Relaxed structures from a DFT study of these cases:
- the sublimation In2(C7H13N2)2(Me)4(s) → In2(C7H13N2)2(Me)4(g) (C7H13N2 has SMILES CC(C)[N-]C1=NCCC1); molecular crystal, 2 formula units per primitive cell, hypothetical packing copied from the Al analogue
- the sublimation 1/2 In2(C7H13N2)2(Me)4(s) → InC9H19N2(g) (C7H13N2 has SMILES CC(C)[N-]C1=NCCC1); molecular crystal, 2 formula units per primitive cell, hypothetical packing copied from the Al analogue
- solid In2(C7H13N2)2(Me)4 (C7H13N2 has SMILES CC(C)[N-]C1=NCCC1); molecular crystal, 2 formula units per primitive cell, hypothetical packing copied from the Al analogue
- gaseous In2(C7H13N2)2(Me)4 (C7H13N2 has SMILES CC(C)[N-]C1=NCCC1); 2 formula units per primitive cell, hypothetical packing copied from the Al analogue
- gaseous InC9H19N2, the monomer of In2(C7H13N2)2(Me)4 (C7H13N2 has SMILES CC(C)[N-]C1=NCCC1); 2 formula units per primitive cell, hypothetical packing copied from the Al analogue

They can include metastable forms, forms that only their symmetry keeps from distorting, and reference structures, such as a clean host or a free molecule. Many lattices were held, and may come from another functional.

The crystal (InC9H19N2), relaxed in rev-vdW-DF2 with the lattice free:
{"group": "P2_1/c", "cell": {"a": 8.01, "b": 8.583, "c": 18.121, "beta": 115.76}, "sites": [["C", "4e", 0.0486, 0.7278, 0.173], ["C", "4e", 0.1425, 0.5953, 0.2337], ["C", "4e", 0.1509, 0.22, 0.4722], ["C", "4e", 0.168, 0.6249, 0.6972], ["C", "4e", 0.1773, 0.6986, 0.9356], ["C", "4e", 0.2739, 0.1464, 0.9704], ["C", "4e", 0.3675, 0.1001, 0.0612], ["C", "4e", 0.3778, 0.2439, 0.6048], ["C", "4e", 0.4901, 0.1455, 0.3426], ["H", "4e", 0.0329, 0.7386, 0.9032], ["H", "4e", 0.0586, 0.0116, 0.7153], ["H", "4e", 0.0842, 0.2466, 0.8243], ["H", "4e", 0.1005, 0.5273, 0.6552], ["H", "4e", 0.1617, 0.629, 0.2956], ["H", "4e", 0.1943, 0.5879, 0.7595], ["H", "4e", 0.1974, 0.0513, 0.929], ["H", "4e", 0.2005, 0.6055, 0.8993], ["H", "4e", 0.2727, 0.7046, 0.4421], ["H", "4e", 0.2775, 0.0178, 0.074], ["H", "4e", 0.2798, 0.5689, 0.2364], ["H", "4e", 0.3032, 0.6469, 0.6969], ["H", "4e", 0.3662, 0.2422, 0.1629], ["H", "4e", 0.3763, 0.192, 0.9501], ["H", "4e", 0.3859, 0.0974, 0.3608], ["H", "4e", 0.4632, 0.2288, 0.8314], ["H", "4e", 0.4712, 0.0892, 0.285], ["H", "4e", 0.4894, 0.6838, 0.8807], ["H", "4e", 0.496, 0.5451, 0.4197], ["In", "4e", 0.234, 0.6057, 0.0564], ["N", "4e", 0.0072, 0.6752, 0.0893], ["N", "4e", 0.2206, 0.1522, 0.546]]}

A free molecule (18 C, 38 H, 2 In and 4 N atoms), relaxed in rev-vdW-DF2:
62
pbc="F F F"
H 2.824 0.974 -2.446
H 3.729 -0.144 -3.51
H 1.958 -0.28 -3.369
H 3.303 -3.179 -1.286
H 4.093 -2.583 -2.77
H 2.326 -2.786 -2.722
H -2.824 -0.974 2.446
H -3.729 0.144 3.51
H -1.958 0.28 3.369
H -3.303 3.179 1.286
H -4.093 2.583 2.77
H -2.326 2.786 2.722
H -4.221 0.532 -1.281
H -3.964 2.193 -0.692
H 4.221 -0.532 1.281
H 3.964 -2.193 0.692
H -2.234 -0.179 -3.365
H -1.062 1.146 -3.513
H 2.234 0.179 3.365
H 1.062 -1.146 3.513
H -2.604 2.769 -2.626
H -3.787 1.69 -3.411
H 2.604 -2.769 2.626
H 3.787 -1.69 3.411
H 3.985 -0.754 -1.121
H -3.985 0.754 1.121
H -0.729 -2.078 1.341
H -0.635 -3.587 0.376
H -2.102 -2.572 0.302
H 0.212 -1.515 -4.076
H -1.292 -2.356 -3.616
H 0.271 -3.174 -3.418
H 0.729 2.078 -1.341
H 0.635 3.587 -0.376
H 2.102 2.572 -0.302
H -0.212 1.515 4.076
H 1.292 2.356 3.616
H -0.271 3.174 3.418
C -2.202 0.866 -0.597
C 2.202 -0.866 0.597
N -1.345 0.437 -1.528
N 1.345 -0.437 1.528
N 1.928 -0.871 -0.703
N -1.928 0.871 0.703
C 2.882 -0.061 -2.811
C 3.202 -2.481 -2.131
C -2.882 0.061 2.811
C -3.202 2.481 2.131
C -3.494 1.365 -1.238
C 3.494 -1.365 1.238
C -1.863 0.741 -2.873
C 1.863 -0.741 2.873
C -3.004 1.742 -2.641
C 3.004 -1.742 2.641
C 3.052 -1.036 -1.643
C -3.052 1.036 1.643
C -1.006 -2.551 0.391
C -0.236 -2.202 -3.344
C 1.006 2.551 -0.391
C 0.236 2.202 3.344
In -0.164 -1.444 -1.286
In 0.164 1.444 1.286

A free molecule (18 C, 38 H, 2 In and 4 N atoms), relaxed in rev-vdW-DF2:
62
pbc="F F F"
H -0.732 -3.918 3.157
H -0.752 -3.492 1.427
H 0.535 -2.853 2.483
H -3.506 -1.353 2.982
H -3.095 -2.993 3.553
H -3.206 -2.657 1.808
H -0.349 2.769 -3.021
H 1.037 3.647 -3.728
H 0.871 3.518 -1.959
H 3.623 1.026 -2.864
H 3.373 2.588 -3.688
H 3.289 2.491 -1.914
H 0.883 -1.194 -4.182
H 2.536 -0.746 -3.698
H -0.623 0.807 4.327
H -2.319 0.384 3.989
H -0.272 -3.187 -2.311
H 0.86 -3.423 -0.962
H 0.264 3.078 2.651
H -1.025 3.483 1.5
H 2.751 -2.698 -2.263
H 1.787 -3.407 -3.585
H -2.734 2.519 2.897
H -1.619 3.056 4.18
H -1.112 -1.535 3.758
H 1.337 1.199 -3.906
H -3.095 0.767 -1.88
H -1.621 1.598 -1.283
H -3.008 1.341 -0.187
H -2.132 -3.781 -0.355
H -2.669 -3.051 -1.891
H -3.665 -2.868 -0.433
H 1.774 -1.291 1.176
H 3.253 -0.764 0.318
H 2.974 -0.247 2.007
H 1.251 4.075 0.245
H 2.359 3.563 1.544
H 2.93 3.608 -0.137
C 0.988 -0.512 -2.138
C -0.982 0.429 2.233
N 0.363 -1.393 -1.351
N -0.468 1.43 1.511
N -1.096 -0.815 1.783
N 1.069 0.784 -1.862
C -0.534 -3.109 2.437
C -2.889 -2.241 2.775
C 0.725 2.981 -2.908
C 3.043 1.961 -2.845
C 1.607 -1.211 -3.345
C -1.447 0.925 3.599
C 0.624 -2.766 -1.817
C -0.681 2.712 2.208
C 1.792 -2.633 -2.804
C -1.715 2.404 3.301
C -1.398 -1.885 2.749
C 1.537 1.685 -2.933
C -2.429 0.906 -1.015
C -2.63 -2.908 -0.8
C 2.484 -0.465 1.047
C 2.065 3.381 0.499
In -1.608 -1.01 -0.389
In 1.426 1.291 0.311

A free molecule (9 C, 19 H, 1 In and 2 N atoms), relaxed in rev-vdW-DF2:
31
pbc="F F F"
H -0.096 -3.292 -2.046
H -0.748 -4.067 -0.578
H 0.77 -3.12 -0.489
H -3.367 0.417 -0.465
H -4.063 -1.232 -0.422
H -3.494 -0.547 -1.968
H 2.855 0.225 -0.589
H 3.017 1.125 -2.123
H 2.146 -0.436 -2.082
H -0.631 2.139 -2.313
H 0.944 2.251 -3.152
H 0.061 0.702 -3.11
H 1.881 1.494 1.633
H 0.304 2.276 1.866
H -0.605 -1.276 3.493
H -1.555 0.205 3.228
H 0.499 1.213 4.068
H 1.488 -0.105 3.392
H 1.245 2.145 -0.67
N 0.136 0.378 -0.437
C 0.149 0.37 0.888
N -0.592 -0.559 1.494
In -1.311 -1.367 -0.501
C -0.22 -3.183 -0.96
C -3.299 -0.594 -0.887
C 2.341 0.495 -1.524
C 0.307 1.606 -2.527
C 0.825 1.301 1.875
C -0.627 -0.328 2.933
C 0.62 0.546 3.202
C 1.018 1.216 -1.232

A free molecule (9 C, 19 H, 1 In and 2 N atoms), relaxed in rev-vdW-DF2:
31
pbc="F F F"
H -0.459 -2.842 -2.581
H -1.806 -2.155 -1.623
H -1.188 -3.797 -1.263
H 3.167 -2.502 -0.161
H 2.377 -3.34 1.201
H 2.738 -1.59 1.318
H 2.753 1.315 -0.997
H 2.221 2.249 -2.426
H 2.039 0.475 -2.398
H -1.482 1.76 -1.81
H -0.292 2.529 -2.9
H -0.487 0.751 -2.889
H -0.121 2.134 2.053
H -1.439 2.365 0.886
H -0.634 -0.563 3.494
H -2.144 -1.24 2.84
H -2.928 0.9 2.086
H -1.991 1.463 3.492
H 0.576 2.443 -0.548
N 0.331 0.371 -0.321
C -0.408 0.43 0.776
N -0.695 -0.727 1.376
In 0.484 -1.888 -0.178
C -0.907 -2.783 -1.58
C 2.425 -2.396 0.642
C 1.986 1.388 -1.781
C -0.481 1.654 -2.256
C -0.954 1.623 1.536
C -1.356 -0.493 2.654
C -1.919 0.942 2.527
C 0.592 1.522 -1.167
